Relaxed surfaces of HfCuSi (Pnma)

Miller indices refer to the conventional cell with roughly a = 6.4 Å, b = 3.9 Å, c = 7.2 Å. A slab's termination, or an adsorbate's site, needn't be the most stable one. Unless it was free, the lattice is the bulk crystal's, which may come from another functional.

A (210) slab (16 Cu, 16 Hf and 16 Si atoms), relaxed in r2SCAN:
48
Lattice="7.2169 0 0 0 10.0712 0 0 0 23.9489" pbc="T T F"
Si 6.368 2.404 7.496
Si 4.458 7.439 7.496
Hf 5.043 4.811 7.82
Hf 5.782 9.847 7.82
Cu 4.063 1.895 8.173
Cu 6.762 6.93 8.173
Cu 0.477 4.233 8.395
Cu 3.132 9.269 8.395
Hf 1.332 1.438 8.837
Si 2.792 3.768 8.837
Hf 2.277 6.474 8.837
Si 0.817 8.803 8.837
Si 4.368 0.376 10.019
Si 6.457 5.412 10.019
Hf 5.845 2.762 10.236
Hf 4.98 7.797 10.236
Cu 4.112 4.923 10.537
Cu 6.714 9.959 10.537
Cu 3.1 2.158 10.904
Cu 0.508 7.193 10.904
Hf 1.383 4.323 11.271
Hf 2.226 9.358 11.271
Si 0.759 1.642 11.482
Si 2.849 6.677 11.482
Si 4.368 3.394 12.467
Si 6.458 8.43 12.467
Hf 4.991 0.713 12.678
Hf 5.834 5.749 12.678
Cu 6.709 2.878 13.045
Cu 4.116 7.913 13.045
Cu 0.503 0.112 13.412
Cu 3.105 5.148 13.412
Hf 2.237 2.274 13.713
Hf 1.372 7.309 13.713
Si 0.759 4.659 13.93
Si 2.849 9.695 13.93
Si 6.4 1.268 15.112
Hf 4.94 3.597 15.112
Si 4.425 6.304 15.112
Hf 5.885 8.633 15.112
Cu 4.085 0.803 15.553
Cu 6.74 5.838 15.553
Cu 0.455 3.141 15.776
Cu 3.154 8.176 15.776
Hf 1.435 0.224 16.128
Hf 2.174 5.26 16.128
Si 2.759 2.632 16.452
Si 0.849 7.668 16.452

A (210) slab with H added as an adsorbate (16 Cu, 1 H, 16 Hf and 16 Si atoms), relaxed in r2SCAN with the first 24 atoms held:
49
Lattice="7.2169 0 0 0 10.0712 0 0 0 23.9489" pbc="T T F"
Si 6.368 2.404 6.246
Si 4.458 7.439 6.246
Hf 5.043 4.811 6.57
Hf 5.782 9.847 6.57
Cu 4.063 1.895 6.923
Cu 6.762 6.93 6.923
Cu 0.477 4.233 7.145
Cu 3.132 9.269 7.145
Hf 1.332 1.438 7.587
Si 2.792 3.768 7.587
Hf 2.277 6.474 7.587
Si 0.817 8.803 7.587
Si 4.368 0.376 8.769
Si 6.457 5.412 8.769
Hf 5.845 2.762 8.986
Hf 4.98 7.797 8.986
Cu 4.112 4.923 9.287
Cu 6.714 9.959 9.287
Cu 3.1 2.158 9.654
Cu 0.508 7.193 9.654
Hf 1.383 4.323 10.021
Hf 2.226 9.358 10.021
Si 0.759 1.642 10.232
Si 2.849 6.677 10.232
Si 4.368 3.389 11.215
Si 6.454 8.422 11.221
Hf 4.981 0.706 11.438
Hf 5.84 5.743 11.431
Cu 6.707 2.879 11.789
Cu 4.123 7.915 11.81
Cu 0.49 0.11 12.145
Cu 3.111 5.149 12.151
Hf 2.239 2.274 12.479
Hf 1.388 7.32 12.481
Si 2.813 9.694 12.647
Si 0.763 4.659 12.678
Si 6.399 1.281 13.839
Si 4.44 6.284 13.846
Hf 4.933 3.592 13.86
Hf 5.923 8.627 13.882
Cu 4.094 0.799 14.313
Cu 6.752 5.833 14.307
Cu 0.448 3.143 14.529
Cu 3.175 8.153 14.537
Hf 1.389 0.204 14.845
Hf 2.191 5.233 14.874
H 4.314 9.292 15.136
Si 2.744 2.616 15.223
Si 0.858 7.649 15.227

A (210) slab with H added as an adsorbate (16 Cu, 1 H, 16 Hf and 16 Si atoms), relaxed in r2SCAN with the first 24 atoms held:
49
Lattice="7.2169 0 0 0 10.0712 0 0 0 23.9489" pbc="T T F"
Si 6.368 2.404 6.246
Si 4.458 7.439 6.246
Hf 5.043 4.811 6.57
Hf 5.782 9.847 6.57
Cu 4.063 1.895 6.923
Cu 6.762 6.93 6.923
Cu 0.477 4.233 7.145
Cu 3.132 9.269 7.145
Hf 1.332 1.438 7.587
Si 2.792 3.768 7.587
Hf 2.277 6.474 7.587
Si 0.817 8.803 7.587
Si 4.368 0.376 8.769
Si 6.457 5.412 8.769
Hf 5.845 2.762 8.986
Hf 4.98 7.797 8.986
Cu 4.112 4.923 9.287
Cu 6.714 9.959 9.287
Cu 3.1 2.158 9.654
Cu 0.508 7.193 9.654
Hf 1.383 4.323 10.021
Hf 2.226 9.358 10.021
Si 0.759 1.642 10.232
Si 2.849 6.677 10.232
Si 4.389 3.381 11.243
Si 6.462 8.428 11.213
Hf 4.98 0.702 11.423
Hf 5.839 5.742 11.437
Cu 6.706 2.871 11.823
Cu 4.127 7.934 11.76
Cu 0.489 0.122 12.16
Cu 3.103 5.123 12.156
Hf 2.229 2.265 12.465
Hf 1.382 7.307 12.462
Si 0.771 4.656 12.7
Si 2.841 9.682 12.681
Si 4.404 6.382 13.736
Si 6.353 1.272 13.865
Hf 5.861 8.631 13.858
Hf 4.858 3.638 13.951
Cu 4.052 0.794 14.3
Cu 6.728 5.839 14.283
Cu 0.383 3.14 14.508
Cu 3.134 8.173 14.557
Hf 1.379 0.16 14.872
Hf 2.259 5.185 14.881
Si 2.611 2.52 15.185
Si 0.822 7.621 15.191
H 4.102 4.72 15.445
